Relaxed structures from a DFT study of cyclo[CH2CH2CHCHCH] adsorbed on Mo/Si-terminated tetragonal MoSi2(110)

They can include metastable forms and reference structures, such as a clean host or a free molecule. Learned potentials proposed many of the starting structures, and made any amorphous part.

A slab (C5H7Mo28Si56), relaxed in rev-vdW-DF2 with the first 42 atoms held:
96
Lattice="12.0174 0 0 -6.0044 10.4182 0 0 0 25" pbc="T T F"
Si 10.746 0.245 6
Mo 8.155 0.744 6
Si 5.564 1.243 6
Si 3.021 1.733 6
Mo 0.43 2.232 6
Si 9.857 2.732 6
Si 7.314 3.222 6
Mo 4.723 3.721 6
Si 2.132 4.22 6
Si -0.411 4.71 6
Mo -3.002 5.209 6
Si 6.424 5.708 6
Si 3.881 6.198 6
Mo 1.29 6.697 6
Si -1.301 7.197 6
Si -3.844 7.686 6
Mo 5.583 8.186 6
Si 2.992 8.685 6
Si 0.449 9.175 6
Mo -2.142 9.674 6
Si -4.733 10.173 6
Mo 0 0 8.274
Si 9.426 0.499 8.274
Si 6.884 0.989 8.274
Mo 4.293 1.488 8.274
Si 1.702 1.988 8.274
Si -0.841 2.477 8.274
Mo 8.585 2.977 8.274
Si 5.994 3.476 8.274
Si 3.451 3.966 8.274
Mo 0.86 4.465 8.274
Si -1.731 4.964 8.274
Si 7.744 5.454 8.274
Mo 5.153 5.953 8.274
Si 2.562 6.452 8.274
Si 0.019 6.942 8.274
Mo -2.572 7.441 8.274
Si 6.854 7.941 8.274
Si 4.312 8.431 8.274
Mo 1.721 8.93 8.274
Si -0.871 9.429 8.274
Si -3.413 9.919 8.274
Si 10.766 0.245 10.527
Si 5.542 1.242 10.542
Mo 0.44 2.241 10.503
Mo 4.726 3.722 10.516
Mo 9.016 5.195 10.528
Mo 1.289 6.698 10.51
Mo 5.575 8.186 10.521
Mo -2.151 9.67 10.507
Mo 8.149 0.76 10.6
Si 3.009 1.737 10.557
Si 9.881 2.743 10.556
Si 7.319 3.223 10.601
Si 2.14 4.228 10.56
Si -0.41 4.719 10.569
Si 6.427 5.708 10.579
Si 3.884 6.199 10.569
Si -1.301 7.194 10.565
Si -3.851 7.68 10.563
Si 2.989 8.678 10.595
Si 0.439 9.162 10.578
Si -4.725 10.17 10.56
Mo 0.017 0.018 12.69
Mo 4.256 1.48 12.693
Mo 0.879 4.486 12.705
Mo 5.155 5.95 12.729
Mo -2.588 7.427 12.705
Si 9.547 0.501 12.758
Si 6.742 0.976 12.829
Si 1.683 2.008 12.837
Si -0.755 2.497 12.795
Mo 8.613 2.964 12.828
Si 5.942 3.473 12.826
Si 3.464 3.951 12.824
Si -1.748 4.996 12.837
Si 2.55 6.48 12.803
Si 0.034 6.935 12.828
Si 6.83 7.956 12.816
Mo 1.697 8.908 12.756
Si -0.947 9.409 12.806
Si -3.407 9.902 12.828
Si 7.782 5.41 12.854
Si 4.337 8.437 12.88
C 8.795 1.269 14.532
C 7.5 0.473 14.559
H 1.664 9.775 14.746
C 8.435 2.649 15.007
H 9.687 0.862 15.059
H 6.342 3.228 15.433
H 5.574 0.963 15.539
H 9.241 3.184 15.522
C 6.66 1.063 15.713
C 7.123 2.541 15.805
H 6.888 0.529 16.651
H 7.299 2.82 16.857

A slab (C5H7Mo28Si56), relaxed in rev-vdW-DF2 with the first 42 atoms held:
96
Lattice="12.0174 0 0 -6.0044 10.4182 0 0 0 25" pbc="T T F"
Si 10.746 0.245 6
Mo 8.155 0.744 6
Si 5.564 1.243 6
Si 3.021 1.733 6
Mo 0.43 2.232 6
Si 9.857 2.732 6
Si 7.314 3.222 6
Mo 4.723 3.721 6
Si 2.132 4.22 6
Si -0.411 4.71 6
Mo -3.002 5.209 6
Si 6.424 5.708 6
Si 3.881 6.198 6
Mo 1.29 6.697 6
Si -1.301 7.197 6
Si -3.844 7.686 6
Mo 5.583 8.186 6
Si 2.992 8.685 6
Si 0.449 9.175 6
Mo -2.142 9.674 6
Si -4.733 10.173 6
Mo 0 0 8.274
Si 9.426 0.499 8.274
Si 6.884 0.989 8.274
Mo 4.293 1.488 8.274
Si 1.702 1.988 8.274
Si -0.841 2.477 8.274
Mo 8.585 2.977 8.274
Si 5.994 3.476 8.274
Si 3.451 3.966 8.274
Mo 0.86 4.465 8.274
Si -1.731 4.964 8.274
Si 7.744 5.454 8.274
Mo 5.153 5.953 8.274
Si 2.562 6.452 8.274
Si 0.019 6.942 8.274
Mo -2.572 7.441 8.274
Si 6.854 7.941 8.274
Si 4.312 8.431 8.274
Mo 1.721 8.93 8.274
Si -0.871 9.429 8.274
Si -3.413 9.919 8.274
Mo 8.159 0.743 10.515
Mo 0.44 2.257 10.542
Mo 4.72 3.718 10.524
Mo 9.012 5.21 10.524
Mo 1.284 6.68 10.531
Mo 5.579 8.185 10.512
Mo -2.143 9.674 10.5
Si 10.746 0.244 10.57
Si 5.572 1.237 10.56
Si 3.026 1.728 10.565
Si 9.854 2.733 10.56
Si 7.313 3.219 10.578
Si 2.13 4.219 10.569
Si -0.402 4.717 10.607
Si 6.424 5.709 10.572
Si 3.882 6.199 10.556
Si -1.306 7.198 10.558
Si -3.852 7.693 10.561
Si 2.991 8.682 10.569
Si 0.451 9.177 10.563
Si -4.733 10.17 10.561
Mo 0.012 0.012 12.711
Mo 4.314 1.47 12.705
Mo 8.597 2.968 12.719
Mo 5.133 5.951 12.71
Mo -2.586 7.458 12.702
Mo 1.712 8.902 12.718
Si 9.39 0.486 12.841
Si 6.927 0.988 12.825
Si 1.725 1.936 12.811
Si -0.842 2.429 12.816
Si 3.494 3.938 12.82
Si -1.796 4.986 12.819
Si 7.763 5.457 12.849
Si 2.558 6.463 12.806
Si -0.002 7.004 12.803
Si 6.812 7.928 12.824
Si 4.346 8.436 12.835
Si -0.905 9.428 12.808
Si -3.381 9.924 12.812
Si 5.966 3.472 12.851
Mo 0.823 4.451 12.941
C 0.125 3.485 15.072
C 0.204 4.92 15.063
C 1.599 5.243 15.107
H -0.848 3.007 15.236
H -0.624 5.612 15.23
H 3.317 3.863 15.344
H 1.914 6.277 15.274
H 1.754 2.012 15.363
C 1.341 2.937 15.805
C 2.345 4.117 15.805
H 1.054 2.673 16.839
H 2.579 4.428 16.84

A slab (C5H7Mo28Si56), relaxed in rev-vdW-DF2 with the first 42 atoms held:
96
Lattice="12.0174 0 0 -6.0044 10.4182 0 0 0 25" pbc="T T F"
Si 10.746 0.245 6
Mo 8.155 0.744 6
Si 5.564 1.243 6
Si 3.021 1.733 6
Mo 0.43 2.232 6
Si 9.857 2.732 6
Si 7.314 3.222 6
Mo 4.723 3.721 6
Si 2.132 4.22 6
Si -0.411 4.71 6
Mo -3.002 5.209 6
Si 6.424 5.708 6
Si 3.881 6.198 6
Mo 1.29 6.697 6
Si -1.301 7.197 6
Si -3.844 7.686 6
Mo 5.583 8.186 6
Si 2.992 8.685 6
Si 0.449 9.175 6
Mo -2.142 9.674 6
Si -4.733 10.173 6
Mo 0 0 8.274
Si 9.426 0.499 8.274
Si 6.884 0.989 8.274
Mo 4.293 1.488 8.274
Si 1.702 1.988 8.274
Si -0.841 2.477 8.274
Mo 8.585 2.977 8.274
Si 5.994 3.476 8.274
Si 3.451 3.966 8.274
Mo 0.86 4.465 8.274
Si -1.731 4.964 8.274
Si 7.744 5.454 8.274
Mo 5.153 5.953 8.274
Si 2.562 6.452 8.274
Si 0.019 6.942 8.274
Mo -2.572 7.441 8.274
Si 6.854 7.941 8.274
Si 4.312 8.431 8.274
Mo 1.721 8.93 8.274
Si -0.871 9.429 8.274
Si -3.413 9.919 8.274
Mo 8.16 0.749 10.508
Mo 0.437 2.241 10.525
Mo 4.727 3.718 10.519
Mo 9.011 5.209 10.515
Mo 1.291 6.683 10.526
Mo 5.585 8.184 10.509
Mo -2.14 9.674 10.519
Si 10.745 0.243 10.564
Si 5.57 1.24 10.564
Si 3.025 1.732 10.569
Si 9.859 2.736 10.56
Si 7.313 3.222 10.567
Si 2.135 4.216 10.572
Si -0.399 4.715 10.582
Si 6.426 5.709 10.573
Si 3.877 6.196 10.556
Si -1.293 7.192 10.593
Si -3.847 7.688 10.561
Si 2.99 8.689 10.56
Si 0.452 9.164 10.577
Si -4.73 10.169 10.567
Mo 4.302 1.48 12.721
Mo 8.595 2.988 12.714
Mo 5.13 5.955 12.712
Mo -2.597 7.439 12.712
Mo 1.737 8.957 12.72
Mo 6.012 10.413 12.715
Si 9.406 0.511 12.809
Si 6.918 1.014 12.804
Si 1.696 1.969 12.808
Si -0.847 2.457 12.798
Si 5.957 3.488 12.827
Si 3.464 3.955 12.833
Mo 0.864 4.406 12.842
Si -1.714 4.992 12.779
Si 7.762 5.445 12.828
Si 2.523 6.478 12.771
Si 6.817 7.925 12.821
Si 4.333 8.43 12.8
Si -0.886 9.413 12.82
Si -3.389 9.917 12.82
Si -0.013 7.048 13.234
C 0.063 5.027 15.022
C 0.03 6.539 15.123
H -0.816 4.418 15.247
C 1.38 4.557 15.211
H 3.185 5.845 15.236
H 1.566 3.52 15.495
H 1.822 7.804 15.465
H -0.874 6.922 15.627
C 2.253 5.655 15.803
C 1.33 6.904 15.879
H 2.582 5.349 16.811
H 1.092 7.131 16.93

A slab (C5H7Mo28Si56), relaxed in rev-vdW-DF2 with the first 42 atoms held:
96
Lattice="12.0174 0 0 -6.0044 10.4182 0 0 0 25" pbc="T T F"
Si 10.746 0.245 6
Mo 8.155 0.744 6
Si 5.564 1.243 6
Si 3.021 1.733 6
Mo 0.43 2.232 6
Si 9.857 2.732 6
Si 7.314 3.222 6
Mo 4.723 3.721 6
Si 2.132 4.22 6
Si -0.411 4.71 6
Mo -3.002 5.209 6
Si 6.424 5.708 6
Si 3.881 6.198 6
Mo 1.29 6.697 6
Si -1.301 7.197 6
Si -3.844 7.686 6
Mo 5.583 8.186 6
Si 2.992 8.685 6
Si 0.449 9.175 6
Mo -2.142 9.674 6
Si -4.733 10.173 6
Mo 0 0 8.274
Si 9.426 0.499 8.274
Si 6.884 0.989 8.274
Mo 4.293 1.488 8.274
Si 1.702 1.988 8.274
Si -0.841 2.477 8.274
Mo 8.585 2.977 8.274
Si 5.994 3.476 8.274
Si 3.451 3.966 8.274
Mo 0.86 4.465 8.274
Si -1.731 4.964 8.274
Si 7.744 5.454 8.274
Mo 5.153 5.953 8.274
Si 2.562 6.452 8.274
Si 0.019 6.942 8.274
Mo -2.572 7.441 8.274
Si 6.854 7.941 8.274
Si 4.312 8.431 8.274
Mo 1.721 8.93 8.274
Si -0.871 9.429 8.274
Si -3.413 9.919 8.274
Mo 8.157 0.745 10.522
Mo 0.438 2.245 10.526
Mo 4.724 3.72 10.518
Mo -3.005 5.212 10.515
Mo 1.291 6.688 10.525
Mo 5.585 8.181 10.506
Mo -2.136 9.672 10.509
Si 10.752 0.256 10.579
Si 5.566 1.242 10.572
Si 3.019 1.734 10.558
Si 9.866 2.733 10.593
Si 7.309 3.222 10.563
Si 2.134 4.221 10.573
Si -0.402 4.7 10.58
Si 6.427 5.706 10.57
Si 3.882 6.198 10.566
Si -1.298 7.194 10.564
Si -3.844 7.687 10.566
Si 2.998 8.689 10.56
Si 0.452 9.178 10.565
Si -4.733 10.168 10.559
Mo 4.276 1.484 12.716
Mo 8.566 2.986 12.711
Mo 5.151 5.957 12.716
Mo -2.571 7.434 12.718
Mo 1.728 8.935 12.712
Mo 6.025 10.389 12.715
Si 9.415 0.51 12.828
Si 6.904 0.997 12.825
Si 1.658 1.981 12.774
Si 5.955 3.481 12.831
Si 3.466 3.968 12.835
Mo 0.881 4.519 12.843
Si -1.727 4.924 12.774
Si 7.772 5.451 12.824
Si 2.557 6.467 12.804
Si 0.028 6.979 12.811
Si 6.826 7.923 12.809
Si 4.335 8.427 12.802
Si -0.896 9.433 12.814
Si -3.392 9.906 12.797
Si -0.914 2.387 13.236
C -0.098 4.232 15.026
C -0.683 2.838 15.128
H 2.514 2.341 15.248
C 1.297 4.195 15.219
H -0.697 5.121 15.238
H 0.533 1.009 15.449
H 1.845 5.095 15.505
H 10.357 2.81 15.636
C 1.711 2.855 15.81
C 0.399 2.021 15.875
H 2.12 3.018 16.822
H 0.094 1.881 16.925

A slab (C5H7Mo28Si56), relaxed in rev-vdW-DF2 with the first 42 atoms held:
96
Lattice="12.0174 0 0 -6.0044 10.4182 0 0 0 25" pbc="T T F"
Si 10.746 0.245 6
Mo 8.155 0.744 6
Si 5.564 1.243 6
Si 3.021 1.733 6
Mo 0.43 2.232 6
Si 9.857 2.732 6
Si 7.314 3.222 6
Mo 4.723 3.721 6
Si 2.132 4.22 6
Si -0.411 4.71 6
Mo -3.002 5.209 6
Si 6.424 5.708 6
Si 3.881 6.198 6
Mo 1.29 6.697 6
Si -1.301 7.197 6
Si -3.844 7.686 6
Mo 5.583 8.186 6
Si 2.992 8.685 6
Si 0.449 9.175 6
Mo -2.142 9.674 6
Si -4.733 10.173 6
Mo 0 0 8.274
Si 9.426 0.499 8.274
Si 6.884 0.989 8.274
Mo 4.293 1.488 8.274
Si 1.702 1.988 8.274
Si -0.841 2.477 8.274
Mo 8.585 2.977 8.274
Si 5.994 3.476 8.274
Si 3.451 3.966 8.274
Mo 0.86 4.465 8.274
Si -1.731 4.964 8.274
Si 7.744 5.454 8.274
Mo 5.153 5.953 8.274
Si 2.562 6.452 8.274
Si 0.019 6.942 8.274
Mo -2.572 7.441 8.274
Si 6.854 7.941 8.274
Si 4.312 8.431 8.274
Mo 1.721 8.93 8.274
Si -0.871 9.429 8.274
Si -3.413 9.919 8.274
Mo 8.16 0.749 10.509
Mo 0.431 2.235 10.516
Mo 4.717 3.719 10.508
Mo -2.999 5.226 10.532
Mo 1.285 6.703 10.521
Mo 5.583 8.184 10.519
Mo -2.145 9.651 10.544
Si 10.748 0.248 10.568
Si 5.568 1.247 10.563
Si 3.02 1.734 10.57
Si 9.858 2.736 10.567
Si 7.312 3.219 10.567
Si 2.13 4.22 10.567
Si -0.41 4.712 10.558
Si 6.42 5.706 10.559
Si 3.872 6.195 10.564
Si -1.303 7.2 10.57
Si -3.838 7.677 10.602
Si 3.001 8.69 10.563
Si 0.457 9.181 10.565
Si -4.736 10.173 10.562
Mo 0.006 0.003 12.716
Mo 4.298 1.475 12.709
Mo 8.592 3.004 12.716
Mo 0.85 4.479 12.712
Mo 5.138 5.933 12.701
Mo 1.743 8.95 12.704
Si 9.406 0.521 12.819
Si 6.931 0.993 12.829
Si 1.675 2.009 12.834
Si -0.818 2.466 12.829
Si 5.952 3.479 12.825
Si 3.469 3.95 12.817
Si -1.737 4.96 12.809
Si 7.711 5.404 12.804
Si 2.536 6.478 12.842
Si 0.067 6.957 12.821
Si 6.784 7.941 12.815
Si 4.336 8.407 12.845
Si -0.827 9.473 12.803
Si -3.4 9.965 12.832
Mo -2.599 7.476 12.941
C -2.133 6.516 15.124
C -3.345 7.274 15.061
C -2.95 8.66 15.054
H 7.662 6.897 15.235
H -3.719 9.425 15.218
H -2.171 5.437 15.299
H -0.932 9.52 15.344
H -0.06 7.259 15.369
C -1.065 7.343 15.82
C -1.626 8.788 15.794
H -1.819 9.146 16.822
H -0.957 6.988 16.861
